Relaxed surfaces of Al3Li5I2Se6 (I-43m)

Miller indices refer to the conventional cell with roughly a = 11.7 Å. A slab's termination, or an adsorbate's site, needn't be the most stable one. Unless it was free, the lattice is the bulk crystal's, which may come from another functional.

A (110) slab (12 Al, 8 I, 20 Li and 24 Se atoms), relaxed in r2SCAN+rVV10 with the first 28 atoms held:
64
Lattice="10.0614 0 0 -3.3538 9.486 0 0 0 28.6706" pbc="T T F"
Se 5.984 1.023 11.167
Se -1.03 5.983 11.167
Se 5.984 8.463 11.168
Al 8.385 1.186 11.262
I 2.521 3.565 11.276
Al -1.677 8.3 11.262
Li 4.995 0.1 13.316
Li 1.507 2.131 13.316
Se 9.031 2.263 13.316
Li -1.57 4.743 13.316
I 5.852 4.743 13.316
I 2.521 7.098 13.316
Li 5.201 7.355 13.316
Se -0.877 9.269 13.316
Al 8.385 1.186 15.369
I 2.521 3.565 15.355
Al -1.677 8.3 15.369
Se 5.984 1.023 15.464
Se -1.03 5.983 15.464
Se 5.984 8.463 15.463
Li 5.201 3.437 15.578
Li 1.507 6.049 15.578
Se 2.631 -0.001 17.235
Se -0.877 2.48 17.235
Li 4.995 7.064 17.336
Al 5.031 0 17.423
Al -1.677 4.743 17.423
Li 1.641 2.321 17.51
I 5.968 8.441 6.663
Se 2.608 3.689 7.074
Se 5.513 1.181 7.21
Se -0.724 5.591 7.21
Li 8.049 1.169 7.47
Li -1.581 7.979 7.47
Al 4.735 3.249 7.966
Al 1.485 5.547 7.966
Li 5.174 7.317 9.038
Li 1.612 2.279 9.115
Se 5.958 4.858 9.115
Se 2.595 7.237 9.115
Se 9.14 2.448 9.334
Al 8.381 4.717 9.257
Se -0.739 9.433 9.334
Al 1.654 9.474 9.257
Li 5.213 3.448 11.206
Li 1.513 6.064 11.206
Se 5.991 4.748 17.504
Se 2.479 7.231 17.504
Se 5.696 1.259 19.317
Se 2.634 3.725 19.251
Se -0.712 5.79 19.317
Li 8.274 1.395 19.515
Al 5.046 3.618 19.477
Al 1.729 5.963 19.477
Li -1.443 8.265 19.515
I 5.902 8.347 19.547
Li 8.127 4.732 21.295
Li 4.686 6.626 21.315
Li 1.752 9.24 21.295
Li 1.862 2.633 21.433
Se 5.693 4.371 21.543
Se 2.223 6.825 21.543
I 2.53 0.036 21.844
I -0.809 2.397 21.844

A (110) slab (12 Al, 8 I, 20 Li and 24 Se atoms), relaxed in r2SCAN+rVV10 with the first 32 atoms held:
64
Lattice="10.0614 0 0 -3.3538 9.486 0 0 0 29.0526" pbc="T T F"
Li 4.995 0.1 11.435
Li 1.507 2.131 11.435
Se 9.031 2.263 11.435
Li -1.57 4.743 11.435
I 5.852 4.743 11.435
I 2.521 7.098 11.435
Li 5.201 7.355 11.435
Se -0.877 9.269 11.435
Al 8.385 1.186 13.489
I 2.521 3.565 13.475
Al -1.677 8.3 13.489
Se 5.984 1.023 13.583
Se -1.03 5.983 13.583
Se 5.984 8.463 13.583
Li 5.201 3.437 13.697
Li 1.507 6.049 13.697
Se 2.631 -0.001 15.355
Se -0.877 2.48 15.355
Al 5.031 0 15.543
Al -1.677 4.743 15.543
Li 4.995 7.064 15.456
Li 1.641 2.321 15.63
Se 5.984 4.742 15.731
Se 2.476 7.223 15.731
Li 8.214 1.306 17.388
Li -1.507 8.18 17.388
Se 5.678 1.24 17.502
Se 2.631 3.72 17.503
Se -0.723 5.766 17.502
Al 5.031 3.557 17.597
Al 1.677 5.929 17.597
I 5.875 8.308 17.611
Se 6.008 4.838 6.962
Se 2.558 7.277 6.962
Li 4.973 7.033 7.426
Li 1.459 2.063 7.468
Se 9.04 2.448 7.512
Se -0.706 9.339 7.512
Al 8.019 4.548 7.895
Al 1.615 9.076 7.895
Li 5.153 3.621 8.977
Li 1.696 6.065 8.977
Se 5.946 1.171 9.35
I 2.511 3.552 9.319
Se -0.878 5.997 9.35
Se 5.967 8.439 9.259
Al 8.374 1.158 9.4
Al -1.699 8.281 9.4
Se 5.835 4.607 19.595
Se 2.399 7.037 19.595
I 9.186 2.309 19.699
Li 1.786 2.525 19.666
I -0.885 9.43 19.699
Li 5.144 0.093 19.821
Li -1.627 4.881 19.821
Li 4.946 6.994 19.822
Al 4.789 3.217 21.187
Al 1.436 5.588 21.187
Li 8.055 1.02 21.785
Li -1.723 7.935 21.785
Se 2.587 3.659 21.875
Se 5.618 1.296 21.994
Se -0.651 5.729 21.994
I 5.657 8.001 22.227

A (321) slab (24 Al, 16 I, 40 Li and 48 Se atoms), relaxed in r2SCAN+rVV10 with the first 46 atoms held:
128
Lattice="10.0614 0 0 -3.3538 25.0976 0 0 0 26.5931" pbc="T T F"
I 2.521 21.525 11.032
Se 2.476 2.484 11.092
Se -1.03 9.046 11.093
Li -1.712 15.219 11.12
Li 1.507 9.145 11.179
Se -0.723 12.935 11.62
Li 8.555 0.675 11.719
I 5.875 0.433 11.803
I 2.521 6.726 11.781
Al 1.677 12.997 11.798
Se 5.984 19.087 11.762
Al -1.677 19.271 11.798
Li 5.201 6.677 12.034
Se -0.723 17.154 12.432
Li 4.995 10.68 12.508
Al 8.385 4.482 12.574
Al 1.677 17.031 12.574
Li -1.57 23.305 12.574
I 5.852 23.305 12.574
Se 5.984 4.359 12.716
Se 2.476 10.92 12.716
Li 4.861 14.835 13.114
Se 2.324 14.81 13.243
Al 1.677 2.241 13.35
Se 9.338 2.425 13.385
Al 8.385 8.515 13.35
Li 1.507 20.837 13.429
Se -1.03 20.961 13.386
Se 5.984 8.576 13.528
Se 9.184 6.315 13.913
Li -1.507 12.367 13.969
I 5.875 12.561 14.137
Li 4.995 18.918 14.093
Se 2.324 0.082 14.198
Li 1.641 6.255 14.225
Se 2.476 18.618 14.197
Li 4.861 0.182 14.284
Se 2.631 3.972 14.725
Li -1.507 16.81 14.824
Al 5.031 4.034 14.903
Se -0.723 10.124 14.867
Al 1.677 10.308 14.903
I 5.875 16.567 14.908
I 2.521 22.86 14.886
Li 5.201 22.811 15.139
Se 2.631 8.19 15.537
Se 2.652 20.373 6.985
Se 5.508 13.594 7.208
Se 2.613 1.686 7.409
Li 7.94 13.587 7.524
Se 2.331 24.221 7.494
I 1.13 5.87 7.632
Al 4.855 1.18 7.832
Li 6.268 11.234 7.798
Al 4.646 19.887 7.771
Se -1.18 11.298 7.953
Se 5.616 17.786 8.004
Li 4.699 24.161 7.954
Li 1.241 11.707 8.224
Li -1.999 18.042 8.236
Li 3.384 7.128 8.407
I -0.646 15.783 8.372
Se 5.893 21.908 8.443
Se 5.947 3.189 8.506
I 2.758 9.647 8.712
Li 1.999 15.659 8.947
Se 9.293 0.89 9.241
Li 8.733 7.233 9.187
Li 1.77 19.697 9.189
Al 8.115 2.913 9.272
I 5.947 7.043 9.305
Al -2.019 21.912 9.305
Al 1.674 0.989 9.417
Al 5.054 13.419 9.44
Se -0.876 19.896 9.595
Se 2.613 13.378 9.65
Li 1.651 23.727 9.823
Li 1.552 4.746 10.057
Se -0.973 23.819 10.105
Al 8.34 11.213 10.216
Se 9.042 4.76 10.319
Al 5.048 17.377 10.302
Se 5.954 11.376 10.364
Se 2.646 17.59 10.429
Li 4.996 2.872 10.948
Se 5.863 15.245 10.896
Li 5.133 21.327 10.937
Se 5.952 1.941 15.75
Al 5.08 8.09 15.679
Al -1.713 20.622 15.653
Li 8.526 2.043 15.76
Li 2.543 14.596 15.75
Se 5.928 20.512 15.828
I -1.034 14.222 16.077
Se 5.769 5.815 16.275
Li 8.377 5.853 16.396
Se 2.36 12.042 16.416
Al 1.698 18.284 16.499
Se -0.79 18.627 16.548
Al -1.689 24.611 16.46
Se 5.947 24.817 16.466
Li 5.025 11.696 16.866
Li 6.818 18.098 16.907
Se -1.001 22.405 17.106
Li 2.006 3.661 17.332
Al 0.274 12.337 17.341
Li 8.187 9.737 17.389
Li 1.543 22.357 17.383
Al 4.848 0.886 17.494
Se 5.679 9.354 17.529
Se 2.103 16.256 17.47
I 9.378 3.6 17.638
Li 1.785 7.517 17.882
Se 2.468 20.115 17.857
Se 2.603 1.088 18.014
Al 4.807 20.163 18.079
Al 4.794 23.828 18.227
I -0.817 7.501 18.365
Li 5.301 6.99 18.539
Li 4.344 16.547 18.488
I 5.199 13.885 18.566
Li 7.746 13.459 18.696
Se 2.596 24.412 18.819
Li -2.458 20.557 18.874
I 3.064 5.514 19.149
Se -0.862 11.522 19.052
Se 5.972 18.456 19.127
Se 5.497 22.049 19.474

A (100) slab (12 Al, 8 I, 20 Li and 24 Se atoms), relaxed in r2SCAN+rVV10 with the first 24 atoms held:
64
Lattice="11.6179 0 0 0 11.6179 0 0 0 26.0208" pbc="T T F"
Se 4.291 4.291 11.359
Se 7.327 7.327 11.359
I 1.442 1.442 11.548
I 10.176 10.176 11.548
Se 7.062 1.518 11.624
Se 10.1 4.556 11.624
Se 1.518 7.062 11.624
Se 4.556 10.1 11.624
Li 5.809 5.809 12.716
Li 8.775 2.843 12.949
Li 2.843 8.775 12.949
Al 5.809 0 13.01
Al 0 5.809 13.01
Li 2.966 2.966 13.072
Li 8.652 8.652 13.072
Li 0 0 13.305
Se 4.291 1.253 14.397
Se 1.253 4.291 14.397
Se 10.365 7.327 14.397
Se 7.327 10.365 14.397
I 7.251 4.367 14.473
I 4.367 7.251 14.473
Se 10.1 1.518 14.662
Se 1.518 10.1 14.662
Li 10.78 4.598 7.886
Li 0.838 7.02 7.886
Li 5.809 5.809 7.96
I 10.668 1.812 8.15
I 0.95 9.806 8.15
Se 1.701 4.687 8.414
Se 9.917 6.931 8.414
Se 4.553 1.505 8.698
Se 7.065 10.113 8.698
Li 1.794 0.835 8.854
Se 7.412 4.172 8.852
Se 4.206 7.446 8.852
Li 9.824 10.783 8.854
Al 5.809 0 9.931
Al 5.751 3.011 10.073
Li 0.258 3.38 10.138
Al 2.911 5.786 10.065
Al 8.707 5.832 10.065
Li 11.36 8.238 10.138
Al 5.867 8.607 10.073
Li 6.067 2.429 15.882
Al 11.56 2.798 15.948
Al 0.058 8.82 15.948
Li 5.551 9.189 15.882
Al 8.719 0.023 15.956
Al 2.898 11.595 15.956
Al 0 5.809 16.09
Se 1.603 1.637 17.169
Li 7.603 4.974 17.167
Li 4.015 6.644 17.167
Se 10.015 9.981 17.169
Se 10.362 4.304 17.323
Se 1.256 7.314 17.323
Se 7.51 1.122 17.607
Se 4.108 10.496 17.607
I 4.859 3.997 17.87
I 6.759 7.621 17.87
Li 0 0 18.06
Li 4.971 1.211 18.135
Li 6.647 10.407 18.135

A (431) slab (30 Al, 20 I, 50 Li and 60 Se atoms), relaxed in r2SCAN+rVV10 with the first 82 atoms held:
160
Lattice="10.0614 0 0 3.3538 34.2023 0 0 0 28.5939" pbc="T T F"
Li 8.214 17.597 11.316
Se 9.338 26.025 11.325
Se 2.476 23.739 11.504
Li 8.214 32.296 11.482
Se 5.678 32.259 11.608
I 5.852 6.577 11.713
Li 8.491 6.577 11.713
I 9.229 15.132 11.697
Li 4.995 23.651 11.809
Li 1.847 15.061 11.944
Se 5.984 21.331 12.1
Li 11.908 29.76 12.109
Li 1.507 4.042 12.34
Se 9.031 4.17 12.308
Al 5.031 12.826 12.282
Al 8.385 21.376 12.282
I 9.229 29.938 12.294
Se 2.631 12.691 12.413
Li 4.995 2.071 12.828
Li 11.703 19.005 12.78
Se 12.692 27.445 12.799
Se 2.476 1.763 12.904
Al 8.385 10.524 12.852
Se 5.984 10.704 12.903
Al 5.031 27.625 12.852
Se 9.184 19.225 13.008
Se 5.984 25.459 13.292
Al 5.031 16.772 13.421
Al 8.385 25.323 13.421
I 9.229 33.858 13.425
Li 11.908 34.107 13.364
Se 9.031 8.297 13.5
Li 1.507 8.389 13.595
Se 2.631 16.817 13.604
Se 5.83 14.53 13.783
Li 11.568 23.087 13.76
Se 9.031 23.051 13.886
I 2.521 5.924 13.975
Li 5.137 31.571 13.991
I 12.559 31.571 13.991
Li 8.349 14.442 14.088
Li 5.201 5.853 14.222
Se 9.338 12.123 14.379
Li 5.201 20.552 14.387
Al 8.385 3.618 14.561
Al 1.677 12.168 14.561
I 2.521 20.73 14.573
Li 8.214 29.036 14.619
Se 5.678 29.163 14.587
Se 5.984 3.483 14.691
Al 1.677 1.315 15.13
Li 4.995 9.796 15.058
Se 5.984 18.236 15.078
Al 8.385 18.417 15.13
Li 11.703 27.065 15.106
Se 9.338 1.496 15.182
Se 9.184 26.757 15.182
Se 2.476 10.016 15.287
Se 9.338 16.25 15.57
Li 5.201 24.899 15.642
Al 8.385 7.564 15.7
Al 1.677 16.115 15.7
I 2.521 24.649 15.704
Se 5.678 33.291 15.778
Se 5.984 7.609 15.882
Li 8.214 33.382 15.873
Li 4.861 13.879 16.038
Se 9.184 5.322 16.061
Se 2.324 13.843 16.165
I 5.852 22.363 16.27
Li 8.491 22.363 16.27
I 9.229 30.918 16.254
Li 1.641 5.234 16.366
Li 11.908 30.847 16.501
Se 2.631 2.914 16.657
Li 8.555 11.344 16.666
Al 5.031 2.96 16.839
Al 5.031 28.612 16.839
I 5.875 11.522 16.851
Li 11.568 19.827 16.897
Se 9.031 19.955 16.865
Se 12.692 28.477 16.97
I 12.897 33.251 6.365
Li 5.119 33.263 7.552
Se 6.017 30.924 7.91
Se 9.353 29.073 8.198
Li 8.94 0.721 8.271
Se 8.881 3.194 8.391
Al 8.236 31.101 8.547
Li 1.214 3.326 8.633
Se 12.233 26.671 8.921
Al 11.55 28.899 9.039
Se 2.514 1.011 9.098
I 5.891 24.27 9.118
Li 4.714 26.639 9.23
Se 9.4 33.005 9.259
I 3.14 9.776 9.516
Al 4.769 0.746 9.648
I 2.082 5.509 9.846
Se 12.628 30.775 9.812
Li 10.788 8.727 9.927
Li 8.437 24.142 9.906
Se 9.294 21.73 10.056
Al 4.958 30.565 10.07
Li 4.644 4.797 10.181
Se 2.598 19.802 10.415
Se 5.883 2.565 10.498
Li 8.301 28.173 10.509
Al 8.449 2.624 10.569
Se 9.106 10.409 10.597
Li 1.249 11.471 10.721
Al 11.51 21.815 10.731
Se 5.77 28.4 10.679
Se 9.216 0.336 10.945
Li 5.33 9.182 11.006
Se 5.576 17.39 11.107
Al 11.7 25.999 11.189
Al 1.511 0.32 11.263
Al 4.786 19.544 11.272
Se 9.332 9.012 17.319
Li 4.743 17.605 17.271
Se 2.335 17.518 17.409
Al 8.301 26.172 17.42
Se 5.841 0.798 17.463
Li 8.338 0.792 17.454
Al 1.697 9.217 17.506
Se 5.907 26.511 17.489
Se 2.617 6.997 17.744
Li 8.508 15.526 17.873
Al 5.025 6.956 18.049
Li 11.199 24.477 17.978
Al 5.119 32.573 18.05
Se 12.711 32.738 18.04
I 5.844 15.402 18.101
Se 8.892 24.067 18.092
Se 5.76 30.305 18.336
Se 5.696 4.625 18.393
Li 1.679 12.771 18.442
Li 8.269 4.923 18.531
I 9.157 13.099 18.734
Li 8.243 30.196 18.779
Al 11.422 28.572 18.937
Se 9.272 27.794 19.023
Li 4.664 10.257 19.063
I 9.409 2.491 19.172
Li 2.079 2.247 19.279
Se 2.238 10.55 19.274
Li 8.077 8.489 19.501
Al 5.056 0.112 19.689
Al 11.492 31.658 19.716
Se 6.007 33.976 19.715
Se 5.67 8.172 19.869
Li 1.836 6.53 20.144
Se 9.302 32.089 20.196
I 9.234 6.392 20.607
Li 5.015 3.727 20.673
Se 12.337 29.73 20.7
I 2.504 4.154 21.2
Li 7.942 1.891 21.256
Se 5.622 1.48 21.448

A (111) slab (24 Al, 16 I, 40 Li and 48 Se atoms), relaxed in r2SCAN+rVV10 with the first 45 atoms held:
128
Lattice="16.4302 0 0 8.2151 14.229 0 0 0 27.6952" pbc="T T F"
Li 2.262 1.306 12.724
Li 14.168 1.306 12.724
Li 8.215 11.617 12.724
Al 6.161 1.186 12.894
Al 10.269 1.186 12.894
Al 4.108 4.743 12.894
Al 12.323 4.743 12.894
Li 16.43 4.843 12.858
Al 6.161 8.3 12.894
Al 10.269 8.3 12.894
Li 12.41 11.807 12.858
Li 20.451 11.807 12.858
Li 8.215 4.743 13
Li 14.168 8.18 13.064
Li 18.692 8.18 13.064
Li 16.43 12.098 13.064
Se 8.215 2.263 13.541
Se 6.067 5.983 13.541
Se 10.363 5.983 13.541
I 16.43 2.355 13.738
Se 4.295 2.48 13.694
Se 12.135 2.48 13.694
Se 8.215 9.269 13.694
I 16.43 9.486 13.715
I 10.255 13.051 13.738
I 22.606 13.051 13.738
Se 14.282 5.766 13.848
Se 18.578 5.766 13.848
Se 12.135 9.485 13.848
Se 20.726 9.485 13.848
Se 14.283 13.206 13.848
Se 18.577 13.206 13.848
Li 8.215 2.131 16.078
Li 5.953 6.049 16.078
Li 10.477 6.049 16.078
Li 4.021 2.321 16.212
Li 12.41 2.321 16.212
Al 14.376 5.929 16.248
Al 18.484 5.929 16.248
Al 12.323 9.486 16.248
Al 20.538 9.486 16.248
Li 8.215 9.586 16.212
Al 14.376 13.043 16.248
Al 18.484 13.043 16.248
Li 16.43 9.486 16.354
Se 14.423 4.816 7.403
Se 21.478 10.083 7.403
Se 13.39 13.559 7.403
Li 13.018 6.442 8.666
Li 16.063 6.565 8.721
Li 20.772 8.053 8.666
Li 19.144 10.629 8.721
Li 14.084 11.265 8.721
Li 15.5 13.963 8.666
Al 14.4 3.771 9.426
Al 22.395 10.585 9.426
Al 12.496 14.102 9.426
Li 0 0 9.539
I 18.364 8.129 9.752
I 14.288 8.49 9.752
I 16.639 11.839 9.752
I 8.215 4.743 9.864
Se 2.19 1.11 9.996
Se 14.375 1.342 9.996
Li 5.915 3.374 9.981
Li 10.551 3.436 9.981
Li 8.179 7.419 9.981
Se 8.081 11.778 9.996
Al 12.424 0.1 10.223
Al 2.09 3.419 10.223
Al 10.131 10.71 10.223
Se 16.521 4.545 10.392
Se 12.106 11.878 10.392
Se 20.664 12.035 10.392
Se 6.105 0.996 10.538
Se 10.31 1.014 10.475
Se 3.938 4.794 10.475
Se 12.515 4.789 10.538
Se 6.025 8.444 10.538
Se 10.397 8.422 10.475
Li 16.489 2.582 16.395
Li 10.422 12.887 16.395
Li 22.38 12.988 16.395
Se 16.434 6.995 16.906
Se 14.271 10.728 16.906
Se 18.586 10.735 16.906
Se 12.51 7.214 17.03
Se 20.358 7.227 17.03
Se 16.422 14.017 17.03
Se 4.262 0.006 17.102
Se 12.148 0.017 17.086
I 6.211 3.533 17.109
I 10.265 3.612 17.109
Se 2.156 3.7 17.086
Se 14.295 3.688 17.102
I 8.169 7.084 17.109
Se 6.089 10.536 17.102
Se 10.342 10.512 17.086
I 0 0 17.152
Al 15.015 3.221 19.314
Al 22.563 11.393 19.314
Al 11.712 13.844 19.314
Al 12.206 0.182 19.551
Al 2.269 3.567 19.551
Li 20.252 6.803 19.594
Li 12.195 7.518 19.594
Al 10.17 10.48 19.551
Li 16.843 14.138 19.594
Li 16.619 6.948 19.65
Li 14.138 10.591 19.65
Li 18.534 10.919 19.65
Li 10.016 3.308 19.83
Li 6.072 3.901 19.83
Li 8.557 7.02 19.83
Li 0 0 20.004
Se 2.232 1.238 20.311
Se 14.242 1.314 20.311
Se 8.171 11.677 20.311
Se 16.606 4.45 20.404
Se 11.981 11.851 20.404
Se 20.703 12.157 20.404
Se 10.43 1.105 20.626
Se 3.957 4.644 20.626
Se 10.259 8.48 20.626
I 14.454 8.085 20.67
I 18.631 8.475 20.67
I 16.205 11.898 20.67
I 8.215 4.743 21.116

A (211) slab (18 Al, 12 I, 30 Li and 36 Se atoms), relaxed in r2SCAN+rVV10 with the first 48 atoms held:
96
Lattice="10.0614 0 0 0 16.4302 0 0 0 29.5313" pbc="T T F"
Se 5.984 2.148 11.666
Se 5.984 14.282 11.666
Al 8.385 2.054 11.829
Al 8.385 14.376 11.829
Li 8.214 5.953 11.949
Se 5.678 6.067 11.883
Se 5.678 10.363 11.883
Li 8.214 10.477 11.949
Li 1.507 0 12.774
Se 9.031 0 12.905
Li 1.641 4.194 12.964
I 9.229 8.215 12.998
Li 1.641 12.236 12.964
Se 9.184 3.92 13.123
Se 9.184 12.51 13.123
Li 1.847 8.215 13.255
Li 5.201 2.262 14.08
Li 5.201 14.168 14.08
I 2.521 2.04 14.208
Al 5.031 6.161 14.2
Al 5.031 10.269 14.2
I 2.521 14.391 14.208
Se 2.631 6.068 14.363
Se 2.631 10.362 14.363
Se 5.83 8.215 15.169
I 5.852 0 15.386
Li 8.491 0 15.386
Al 8.385 4.108 15.386
Se 5.984 4.295 15.385
Se 5.984 12.135 15.385
Al 8.385 12.323 15.386
Li 8.349 8.215 15.486
Se 9.338 6.067 16.409
Se 9.338 10.363 16.409
Se 9.031 2.148 16.626
Al 1.677 6.161 16.572
Al 1.677 10.269 16.572
Se 9.031 14.282 16.626
Li 1.507 2.262 16.692
Li 1.507 14.168 16.692
Li 4.861 8.215 17.517
Se 2.324 8.215 17.648
I 2.521 0 17.741
Li 4.995 4.021 17.707
Li 4.995 12.41 17.707
Se 2.476 4.295 17.866
Se 2.476 12.135 17.866
Li 5.201 0 17.998
Se 2.153 2.522 7.24
Se 2.153 13.908 7.24
Li 4.59 2.299 7.458
Li 4.59 14.132 7.458
I 6.087 0 7.79
Li 3.015 4.733 8.241
Li 3.015 11.698 8.241
Se 5.619 4.418 8.382
Se 5.619 12.012 8.382
Li 8.052 3.99 8.515
Li 8.052 12.44 8.515
Li 8.681 0 8.612
I 3.27 8.215 8.638
Li 0.664 8.215 8.881
Al 1.767 2.074 9.449
Al 1.767 14.357 9.449
I 9.35 6.084 9.488
I 9.35 10.346 9.488
Se 9.37 2.144 9.688
Se 9.37 14.286 9.688
Li 5.12 0 10.444
Se 2.548 0 10.486
Li 5.223 8.215 10.46
Al 5.014 4.074 10.585
Al 5.014 12.356 10.585
Se 2.633 3.965 10.748
Se 2.633 12.466 10.748
Al 8.383 1.994 18.914
Li 8.439 6.119 18.894
Li 8.439 10.311 18.894
Al 8.383 14.437 18.914
Se 5.931 2.161 18.996
Se 5.931 14.269 18.996
I 5.725 6.171 19.215
I 5.725 10.259 19.215
Al 1.337 3.556 19.728
Al 1.337 12.874 19.728
Se 9.045 0 20.028
Li 1.883 8.215 20.035
Se 9.174 3.856 20.227
Se 9.174 12.574 20.227
Li 1.49 0 20.323
I 9.413 8.215 20.544
Al 4.684 1.601 20.85
Al 4.684 14.829 20.85
Se 2.493 2.286 21.332
Se 2.493 14.144 21.332
Se 5.389 0 22.367

A (321) slab (24 Al, 16 I, 40 Li and 48 Se atoms), relaxed in r2SCAN+rVV10 with the first 72 atoms held:
128
Lattice="10.0614 0 0 -3.3538 25.0976 0 0 0 29.6194" pbc="T T F"
Se 5.984 21.898 11.542
Li 5.201 9.639 11.64
Se 5.984 2.953 11.683
Al 8.385 3.137 11.719
I 2.521 9.396 11.724
I -0.833 15.689 11.703
Al -1.677 21.96 11.719
Li 1.847 15.641 11.955
Se 9.338 1.02 12.353
Li 1.641 19.644 12.429
Al 1.677 0.896 12.495
I 5.852 7.171 12.495
Li 8.491 7.171 12.495
Al 5.031 13.445 12.495
Se 2.631 13.323 12.637
Se -0.877 19.883 12.637
Li 1.507 23.799 13.035
Se -1.03 23.774 13.164
Se 9.031 4.827 13.307
Al 8.385 11.204 13.271
Se 5.984 11.389 13.306
Al 5.031 17.479 13.271
Li 1.507 4.703 13.35
Se 2.631 17.54 13.449
Se 5.83 15.279 13.835
Li 5.201 21.33 13.89
Li 4.995 2.784 14.015
Se 2.476 2.484 14.119
Se -1.03 9.046 14.119
Li -1.712 15.219 14.146
I 2.521 21.525 14.058
Li 1.507 9.145 14.205
Se -0.723 12.935 14.647
Li 8.555 0.675 14.745
I 5.875 0.433 14.829
I 2.521 6.726 14.808
Al 1.677 12.997 14.824
Se 5.984 19.087 14.788
Al -1.677 19.271 14.824
Li 5.201 6.677 15.06
Li 4.995 10.68 15.534
Se -0.723 17.154 15.458
Al 8.385 4.482 15.6
Al 1.677 17.031 15.6
Li -1.57 23.305 15.6
I 5.852 23.305 15.6
Se 5.984 4.359 15.742
Se 2.476 10.92 15.742
Li 4.861 14.835 16.14
Se 2.324 14.81 16.269
Al 1.677 2.241 16.376
Se 9.338 2.425 16.411
Al 8.385 8.515 16.376
Se -1.03 20.961 16.412
Li 1.507 20.837 16.455
Se 5.984 8.576 16.554
Se 9.184 6.315 16.94
Li -1.507 12.367 16.995
Li 4.995 18.918 17.12
Se 2.324 0.082 17.224
I 5.875 12.561 17.163
Se 2.476 18.618 17.224
Li 4.861 0.182 17.31
Li 1.641 6.255 17.251
Se 2.631 3.972 17.752
Al 5.031 4.034 17.929
Se -0.723 10.124 17.893
Al 1.677 10.308 17.929
I 5.875 16.567 17.934
Li -1.507 16.81 17.85
I 2.521 22.86 17.913
Li 5.201 22.811 18.165
Li 5.289 22.69 7.638
Se 5.592 20.367 7.841
Li -2.063 20.407 8.133
I 9.282 0.03 8.244
I -0.971 18.111 8.273
Li 1.595 18.24 8.783
Li -1.67 24.642 9.106
I 2.444 15.851 9.175
I 3.439 5.331 9.258
Li 1.214 3.728 9.503
Se -0.753 22.301 9.491
Se 8.889 4.292 9.768
Li 5.012 15.804 9.772
Li 2.232 7.522 9.963
Al 5.126 20.141 10.091
Se 2.606 20.228 10.119
Al 1.501 22.229 10.138
Se 5.564 13.516 10.244
Al 4.971 1.32 10.331
Se 2.58 1.514 10.348
Li 6.362 5.143 10.324
Li 7.959 13.32 10.654
Se 2.584 24.214 10.7
Li 5.223 24.243 10.817
Li -1.816 18.03 10.94
Se -1.05 11.105 11.029
Se 5.669 18.005 10.989
Li 1.243 11.83 11.229
Al 4.73 7.622 18.264
Se 2.545 8.101 18.705
Li 1.453 14.163 18.746
Se 6.059 20.516 18.719
Se 5.976 1.955 18.783
Al -1.523 20.521 18.753
Li 8.567 2.135 18.861
I -1.13 14.306 18.87
Li 8.151 5.917 19.203
Li 4.241 14.784 19.302
Se 2.442 11.917 19.404
Al 1.712 18.061 19.448
Se 5.579 5.769 19.463
Al -1.655 24.534 19.476
Se 5.978 24.881 19.531
Se -0.692 18.527 19.644
Li 1.823 3.299 20.064
Se -0.921 22.414 20.128
Se 2.301 16.019 20.284
Al 4.879 0.826 20.504
Li 1.579 22.119 20.467
I 9.372 3.98 20.649
Al 4.794 20.57 20.675
Se 2.65 19.851 20.943
Se 2.633 1.065 21.027
Al 4.822 23.812 21.25
Se 2.626 24.384 21.851
Se 5.6 21.986 22.376
